Relaxed point defects in CdP2 (P43212)

Each is one defect in a periodic cell, named by the atoms that it adds and removes. Nearby atoms may have rearranged, and its site needn't be the most stable one. Unless it was free, the lattice is the bulk crystal's, which may come from another functional.

Cr in place of one P atom (Cd32CrP63, charge +1, atomic moments summing to 3.3 μB), loosely relaxed in r2SCAN:
96
Lattice="10.6356 0 0 0 10.6356 0 0 0 19.8375" pbc="T T T"
Cd 3.329 0.799 0.974
Cd 8.648 0.806 0.978
Cd 3.335 6.12 0.977
Cd 8.646 6.119 0.971
P 1.521 4.285 1.304
P 6.835 4.282 1.313
P 1.52 9.594 1.314
P 6.838 9.602 1.309
P 2.551 2.774 2.467
P 7.872 2.777 2.475
P 5.21 5.177 2.511
P 10.531 5.18 2.5
P 2.554 8.088 2.479
P 7.872 8.091 2.467
P 5.209 10.493 2.504
P 10.53 10.493 2.507
P 4.17 3.674 3.67
P 9.5 3.676 3.666
P 4.179 8.99 3.672
P 9.494 8.988 3.667
Cd 0.67 1.838 3.998
Cd 5.977 1.838 3.991
Cd 0.668 7.148 4.009
Cd 5.988 7.156 3.997
Cd 3.444 4.623 5.921
Cd 8.773 4.649 5.898
Cd 3.453 9.939 5.917
Cd 8.754 9.941 5.905
P 6.91 1.113 6.248
P 1.619 1.117 6.258
P 1.596 6.426 6.288
P 6.932 6.444 6.254
P 0.101 0.093 7.402
P 5.418 0.085 7.433
P 7.798 2.768 7.406
P 5.424 5.409 7.413
P 2.509 2.735 7.472
P 0.098 5.385 7.452
P 2.494 8.064 7.468
P 7.828 8.063 7.458
P 6.328 3.801 8.623
P 0.966 9.102 8.618
P 6.317 9.092 8.623
P 0.987 3.728 8.652
Cd 9.667 1.929 8.903
Cd 4.503 1.989 8.95
Cd 4.487 7.282 8.938
Cd 9.779 7.268 8.963
Cd 2.241 9.696 10.725
Cd 1.984 4.535 10.873
Cd 7.295 4.498 10.879
Cd 7.277 9.808 10.851
P 9.064 0.946 11.209
P 3.817 1.058 11.243
P 9.115 6.328 11.237
P 3.792 6.361 11.224
Cr 0.684 1.543 11.345
P 5.435 0.123 12.427
P 8.094 2.541 12.354
P 0.095 5.413 12.438
P 5.423 5.464 12.405
P 2.777 7.86 12.417
P 8.087 7.855 12.386
P 2.762 2.522 12.471
P 1.204 1.496 13.618
P 6.479 1.647 13.558
P 1.162 6.913 13.579
P 6.455 6.951 13.591
Cd 10.023 3.363 13.95
Cd 4.734 3.523 13.96
Cd 4.669 8.797 13.96
Cd 9.885 8.51 14.117
Cd 7.142 0.715 15.843
Cd 7.165 5.973 15.849
Cd 1.866 0.642 15.907
Cd 1.857 5.98 15.871
P 3.692 4.174 16.188
P 9.012 4.17 16.166
P 3.7 9.484 16.204
P 8.984 9.539 16.211
P 10.502 5.214 17.342
P 2.794 2.553 17.39
P 8.108 2.564 17.385
P 5.198 5.204 17.356
P 2.792 7.864 17.394
P 8.098 7.874 17.379
P 5.202 10.529 17.359
P 10.51 10.531 17.377
P 9.601 6.832 18.543
P 4.295 1.513 18.556
P 9.605 1.524 18.558
P 4.297 6.825 18.555
Cd 0.811 3.334 18.886
Cd 6.133 3.323 18.899
Cd 0.812 8.63 18.903
Cd 6.126 8.642 18.898

Cr in place of one P atom (Cd32CrP63, charge -1, atomic moments summing to 3.2 μB), loosely relaxed in r2SCAN:
96
Lattice="10.6356 0 0 0 10.6356 0 0 0 19.8375" pbc="T T T"
Cd 8.663 0.806 0.946
Cd 8.677 6.144 0.938
Cd 3.354 0.794 0.96
Cd 3.354 6.121 0.951
P 1.531 4.289 1.293
P 6.868 4.295 1.305
P 1.531 9.595 1.293
P 6.853 9.595 1.294
P 2.567 2.778 2.452
P 7.895 2.782 2.463
P 5.227 5.18 2.494
P 10.549 5.192 2.493
P 2.564 8.089 2.461
P 7.889 8.094 2.463
P 5.226 10.484 2.497
P 10.542 10.5 2.49
P 4.185 3.681 3.658
P 9.521 3.685 3.658
P 4.186 8.988 3.665
P 9.508 9.001 3.662
Cd 0.688 1.839 3.997
Cd 5.991 1.839 3.985
Cd 0.683 7.163 4.016
Cd 5.996 7.153 3.996
Cd 3.447 4.631 5.923
Cd 8.781 4.655 5.896
Cd 3.449 9.936 5.925
Cd 8.766 9.942 5.923
P 1.628 1.121 6.249
P 6.911 1.11 6.234
P 6.926 6.425 6.246
P 1.611 6.459 6.282
P 0.116 0.083 7.398
P 5.406 0.095 7.413
P 7.804 2.776 7.372
P 0.101 5.421 7.435
P 5.425 5.389 7.416
P 7.812 8.053 7.444
P 2.526 2.743 7.459
P 2.48 8.099 7.496
P 1.013 3.786 8.619
P 6.335 3.769 8.615
P 6.258 9.05 8.558
P 1.02 9.174 8.696
Cd 9.786 2.003 8.836
Cd 4.437 7.253 8.939
Cd 4.477 1.933 9.037
Cd 9.822 7.353 8.96
P 8.69 0.916 10.797
Cd 1.98 4.458 10.901
Cd 7.347 4.506 10.88
Cd 7.027 9.663 10.873
P 3.815 6.298 11.214
P 9.107 6.382 11.215
P 3.655 0.964 11.262
Cd 1.537 9.837 11.304
P 8.122 2.427 12.249
P 5.314 0.113 12.447
P 0.085 5.444 12.392
P 5.466 5.44 12.412
P 2.768 7.785 12.382
P 8.091 7.885 12.404
Cr 10.264 0.893 12.501
P 2.816 2.586 12.463
P 6.472 1.604 13.523
P 1.172 6.881 13.595
P 6.472 6.954 13.587
Cd 10.222 8.957 13.616
P 1.324 1.853 13.852
Cd 4.73 3.478 13.929
Cd 4.615 8.752 13.931
Cd 10.064 3.523 13.964
Cd 7.244 0.626 15.76
Cd 1.9 5.936 15.845
Cd 7.191 6.004 15.823
Cd 1.966 0.708 15.949
P 9.146 9.492 16.055
P 3.758 4.152 16.22
P 9.002 4.18 16.17
P 3.734 9.486 16.21
P 8.132 2.523 17.342
P 10.528 5.19 17.33
P 8.186 7.903 17.29
P 5.269 10.524 17.329
P 10.566 10.524 17.322
P 5.259 5.21 17.361
P 2.842 7.847 17.394
P 2.891 2.567 17.493
P 9.634 1.499 18.521
P 9.637 6.838 18.503
P 4.413 1.501 18.591
P 4.363 6.834 18.56
Cd 6.223 8.646 18.836
Cd 0.826 3.318 18.876
Cd 6.222 3.33 18.879
Cd 0.85 8.637 18.857

Cr in place of one P atom (Cd32CrP63, charge -3, atomic moments summing to 3.1 μB), loosely relaxed in r2SCAN:
96
Lattice="10.6356 0 0 0 10.6356 0 0 0 19.8375" pbc="T T T"
Cd 3.348 0.773 0.947
Cd 8.655 0.786 0.95
Cd 3.339 6.097 0.962
Cd 8.664 6.098 0.952
P 1.541 4.267 1.29
P 6.869 4.268 1.298
P 1.544 9.578 1.29
P 6.861 9.581 1.288
P 2.556 2.745 2.443
P 7.874 8.063 2.45
P 7.88 2.752 2.461
P 5.234 5.166 2.481
P 10.556 5.174 2.479
P 2.55 8.063 2.462
P 5.233 10.481 2.48
P 10.552 10.489 2.477
P 4.178 3.664 3.648
P 9.497 8.986 3.649
P 9.514 3.672 3.654
P 4.182 8.983 3.655
Cd 0.675 1.832 3.994
Cd 5.975 1.829 3.983
Cd 0.658 7.147 4.004
Cd 5.981 7.148 3.989
Cd 3.457 4.613 5.922
Cd 8.792 4.669 5.895
Cd 3.467 9.937 5.924
Cd 8.768 9.939 5.918
P 1.648 1.125 6.243
P 6.924 1.114 6.236
P 6.933 6.435 6.247
P 1.622 6.433 6.254
P 0.133 0.069 7.381
P 5.421 0.092 7.424
P 7.83 2.783 7.372
P 0.117 5.414 7.439
P 5.434 5.387 7.422
P 2.543 2.742 7.475
P 2.498 8.083 7.46
P 7.828 8.058 7.458
P 1.03 3.782 8.631
P 6.363 3.776 8.613
P 6.267 9.043 8.571
P 1.061 9.171 8.672
Cd 9.823 1.986 8.837
Cd 4.436 7.255 8.935
Cd 4.524 1.956 9.027
Cd 9.861 7.361 8.972
P 8.677 0.939 10.792
Cd 1.985 4.482 10.92
Cd 7.339 4.525 10.899
Cd 7.049 9.656 10.887
P 3.729 1.008 11.245
P 3.794 6.347 11.222
P 9.108 6.391 11.229
Cd 1.451 10.043 11.242
P 8.137 2.448 12.26
P 2.726 7.872 12.331
P 2.878 2.612 12.449
P 0.094 5.479 12.42
P 5.445 5.474 12.42
P 8.106 7.893 12.431
P 5.347 0.144 12.454
Cr 10.194 0.963 12.518
P 6.502 1.622 13.552
P 1.144 6.979 13.582
P 6.46 6.978 13.598
Cd 10.2 9.121 13.663
P 1.357 1.779 13.77
Cd 4.76 3.492 13.94
Cd 4.583 8.779 13.902
Cd 10.14 3.5 13.984
Cd 7.287 0.59 15.761
Cd 1.886 5.954 15.798
Cd 7.191 6.01 15.834
Cd 1.913 0.674 15.922
P 9.123 9.427 16.124
P 3.74 4.154 16.212
P 9.004 4.165 16.167
P 3.719 9.475 16.209
P 8.129 2.509 17.35
P 10.532 5.18 17.323
P 5.261 10.507 17.326
P 5.24 5.205 17.363
P 2.817 7.834 17.388
P 8.153 7.857 17.384
P 10.543 10.498 17.362
P 2.864 2.547 17.458
P 9.631 1.5 18.539
P 9.639 6.79 18.543
P 4.388 1.493 18.569
P 4.321 6.816 18.564
Cd 0.828 3.31 18.875
Cd 6.202 3.314 18.875
Cd 0.832 8.606 18.876
Cd 6.174 8.614 18.867

Cr in place of one P atom (Cd32CrP63, charge -2, atomic moments summing to 2.7 μB), loosely relaxed in r2SCAN:
96
Lattice="10.6356 0 0 0 10.6356 0 0 0 19.8375" pbc="T T T"
Cd 3.354 0.789 0.944
Cd 8.663 0.801 0.947
Cd 8.668 6.112 0.946
Cd 3.349 6.113 0.957
P 1.532 4.279 1.291
P 6.858 4.276 1.304
P 1.531 9.588 1.295
P 6.849 9.591 1.291
P 2.566 2.767 2.446
P 7.891 2.77 2.467
P 5.225 5.167 2.499
P 10.546 5.176 2.493
P 2.563 8.084 2.463
P 7.884 8.084 2.452
P 5.222 10.483 2.494
P 10.541 10.49 2.495
P 4.182 3.667 3.658
P 9.517 3.675 3.663
P 4.187 8.986 3.664
P 9.5 8.989 3.659
Cd 0.691 1.834 4.001
Cd 5.99 1.829 3.991
Cd 0.676 7.15 4.008
Cd 5.997 7.15 3.996
Cd 3.456 4.608 5.928
Cd 8.792 4.657 5.904
Cd 3.468 9.931 5.931
Cd 8.771 9.932 5.928
P 1.649 1.121 6.241
P 6.926 1.109 6.235
P 6.938 6.431 6.243
P 1.621 6.428 6.251
P 0.134 0.071 7.375
P 5.421 0.095 7.416
P 7.83 2.771 7.371
P 0.117 5.414 7.432
P 5.437 5.388 7.41
P 2.538 2.734 7.47
P 7.825 8.049 7.458
P 2.494 8.077 7.452
P 1.03 3.783 8.629
P 6.364 3.778 8.605
P 6.265 9.045 8.565
P 1.059 9.171 8.667
Cd 9.827 1.979 8.85
Cd 4.429 7.25 8.937
Cd 4.522 1.952 9.036
Cd 9.859 7.353 8.985
P 8.653 0.936 10.783
Cd 1.977 4.472 10.93
Cd 7.333 4.512 10.907
Cd 7.04 9.64 10.896
P 3.724 0.992 11.244
P 3.789 6.337 11.221
P 9.101 6.377 11.232
Cd 1.454 10.024 11.253
P 8.127 2.437 12.261
P 2.72 7.861 12.334
P 2.864 2.594 12.447
P 0.087 5.467 12.424
P 5.438 5.461 12.417
P 8.102 7.884 12.434
P 5.341 0.133 12.457
Cr 10.186 0.947 12.502
P 6.491 1.617 13.55
P 1.14 6.965 13.584
P 6.453 6.968 13.593
Cd 10.202 9.104 13.655
P 1.348 1.749 13.762
Cd 4.744 3.479 13.934
Cd 4.578 8.768 13.904
Cd 10.145 3.481 13.987
Cd 7.287 0.598 15.755
Cd 1.89 5.961 15.8
Cd 7.196 6.013 15.826
Cd 1.919 0.686 15.923
P 9.126 9.438 16.114
P 3.743 4.16 16.208
P 9.009 4.169 16.165
P 3.722 9.48 16.209
P 8.135 2.517 17.347
P 10.534 5.188 17.32
P 5.261 10.517 17.321
P 5.243 5.21 17.357
P 2.823 7.842 17.391
P 8.158 7.868 17.372
P 10.544 10.504 17.356
P 2.869 2.558 17.456
P 9.638 1.507 18.537
P 9.641 6.8 18.538
P 4.392 1.5 18.567
P 4.332 6.823 18.561
Cd 6.184 8.63 18.849
Cd 0.834 3.324 18.861
Cd 6.207 3.325 18.862
Cd 0.836 8.618 18.864

Cr in place of one P atom (Cd32CrP63, atomic moments summing to 2.7 μB), loosely relaxed in r2SCAN:
96
Lattice="10.6356 0 0 0 10.6356 0 0 0 19.8375" pbc="T T T"
Cd 3.365 0.831 0.978
Cd 8.684 0.838 0.984
Cd 3.356 6.141 0.963
Cd 8.684 6.15 0.984
P 1.545 4.309 1.298
P 6.873 4.309 1.299
P 1.549 9.631 1.294
P 6.873 9.634 1.304
P 2.6 2.816 2.463
P 7.916 2.821 2.483
P 5.247 5.209 2.492
P 10.575 5.218 2.512
P 2.59 8.123 2.452
P 7.915 8.133 2.474
P 5.259 10.539 2.509
P 10.572 10.532 2.508
P 4.226 9.011 3.637
P 4.218 3.716 3.671
P 9.533 3.733 3.696
P 9.543 9.028 3.674
Cd 0.721 1.883 3.988
Cd 6.042 1.886 4.03
Cd 0.723 7.197 4.018
Cd 6.032 7.177 3.989
Cd 3.518 4.685 5.934
Cd 3.577 9.916 5.908
Cd 8.896 10.003 5.943
Cd 8.876 4.803 5.972
P 1.778 1.172 6.224
P 7.082 1.176 6.261
P 1.663 6.491 6.267
P 6.988 6.513 6.253
P 5.523 0.168 7.387
P 0.173 0.318 7.432
P 2.584 2.806 7.438
Cr 0.244 3.006 7.371
P 5.541 5.412 7.415
P 8.088 2.73 7.516
P 2.509 8.144 7.455
P 7.883 8.131 7.456
P 0.265 5.411 7.567
P 6.508 3.789 8.591
P 6.342 9.142 8.59
P 0.988 9.212 8.604
Cd 4.568 2.035 8.926
Cd 4.502 7.299 8.914
Cd 9.834 7.32 8.95
Cd 10.119 2.438 9.765
Cd 1.711 4.371 10.7
Cd 7.305 4.453 10.908
Cd 1.938 9.814 10.879
Cd 7.218 9.773 10.885
P 3.689 6.243 11.112
P 3.765 1.02 11.177
P 9.066 6.345 11.212
P 9.036 0.925 11.398
P 2.684 2.52 12.317
P 5.347 5.389 12.345
P 2.707 7.772 12.304
P 5.348 0.112 12.421
P 0.019 5.406 12.404
P 8.018 7.822 12.404
P 0.084 0.059 12.521
P 8.007 2.481 12.502
P 6.368 6.889 13.543
P 1.127 1.613 13.602
P 6.337 1.609 13.641
P 1.115 6.877 13.552
Cd 4.545 3.477 13.888
Cd 4.562 8.735 13.878
Cd 9.942 3.44 13.96
Cd 9.935 8.695 13.963
Cd 1.832 5.979 15.837
Cd 7.138 5.989 15.821
Cd 1.858 0.67 15.859
Cd 7.144 0.661 15.862
P 3.668 4.173 16.18
P 8.992 4.189 16.193
P 3.682 9.483 16.169
P 8.988 9.492 16.187
P 5.179 5.203 17.337
P 10.5 10.528 17.341
P 2.784 2.551 17.391
P 8.098 2.553 17.382
P 10.5 5.218 17.353
P 2.773 7.865 17.369
P 8.087 7.865 17.38
P 5.181 10.508 17.353
P 4.296 1.514 18.542
P 9.61 1.522 18.541
P 4.284 6.833 18.531
P 9.603 6.844 18.546
Cd 0.812 3.338 18.889
Cd 6.135 3.335 18.888
Cd 6.128 8.642 18.902
Cd 0.813 8.656 18.885

Cr in place of one P atom (Cd32CrP63, charge +2, atomic moments summing to 2.8 μB), relaxed in r2SCAN:
96
Lattice="10.6356 0 0 0 10.6356 0 0 0 19.8375" pbc="T T T"
Cd 3.317 0.781 0.968
Cd 8.654 0.791 0.987
Cd 3.333 6.112 0.978
Cd 8.643 6.103 0.969
P 1.525 4.27 1.303
P 6.829 4.268 1.321
P 1.518 9.567 1.329
P 6.837 9.591 1.308
P 2.551 2.76 2.469
P 7.872 2.763 2.481
P 5.204 5.165 2.519
P 10.534 5.166 2.497
P 2.549 8.061 2.502
P 7.869 8.074 2.463
P 5.202 10.479 2.499
P 10.531 10.469 2.518
P 4.161 3.663 3.682
P 9.508 3.66 3.665
P 4.182 8.972 3.674
P 9.498 8.954 3.666
Cd 0.676 1.818 3.996
Cd 5.965 1.826 3.974
Cd 0.67 7.102 4.039
Cd 5.993 7.142 3.996
Cd 3.434 4.595 5.944
Cd 8.793 4.663 5.883
Cd 3.441 9.899 5.917
Cd 8.745 9.923 5.875
P 6.902 1.093 6.229
P 1.624 1.093 6.268
P 6.941 6.443 6.265
P 1.561 6.365 6.372
P 0.108 0.036 7.382
P 5.427 0.054 7.423
P 7.777 2.767 7.365
P 5.43 5.41 7.427
P 2.52 2.685 7.51
P 2.478 8.037 7.496
P 7.857 8.057 7.458
P 0.079 5.323 7.559
P 6.334 3.788 8.622
P 6.361 9.099 8.632
P 1.018 3.628 8.747
P 0.964 9.091 8.655
Cd 9.62 1.865 8.78
Cd 4.545 1.955 8.931
Cd 4.514 7.312 8.926
Cd 9.776 7.271 8.988
Cd 2.229 9.764 10.743
Cd 2.08 4.636 10.876
Cd 7.3 4.557 10.86
Cd 7.325 9.811 10.875
Cr 0.628 1.996 11.139
P 3.88 1.035 11.211
P 9.07 1.073 11.217
P 3.826 6.44 11.23
P 9.135 6.337 11.261
P 5.465 0.125 12.435
P 2.772 2.478 12.42
P 8.094 2.573 12.401
P 0.131 5.409 12.432
P 5.432 5.497 12.411
P 2.767 7.904 12.429
P 8.124 7.863 12.418
P 1.147 1.414 13.401
P 6.448 1.68 13.568
P 1.186 6.904 13.59
P 6.473 6.97 13.607
Cd 10.109 3.372 14
Cd 4.694 3.56 13.951
Cd 4.674 8.803 13.972
Cd 9.912 8.461 14.186
Cd 1.806 0.667 15.833
Cd 7.125 0.734 15.86
Cd 1.851 5.987 15.893
Cd 7.16 5.969 15.864
P 3.678 4.185 16.182
P 9.009 4.163 16.174
P 3.668 9.502 16.182
P 8.962 9.546 16.216
P 2.764 2.552 17.35
P 10.499 5.214 17.347
P 5.174 10.535 17.342
P 8.1 2.566 17.399
P 5.186 5.204 17.358
P 2.779 7.879 17.389
P 8.085 7.876 17.384
P 10.502 10.536 17.367
P 4.254 1.512 18.534
P 4.283 6.833 18.549
P 9.594 6.834 18.542
P 9.601 1.52 18.561
Cd 0.81 3.326 18.888
Cd 6.102 3.315 18.908
Cd 0.806 8.636 18.905
Cd 6.11 8.65 18.894
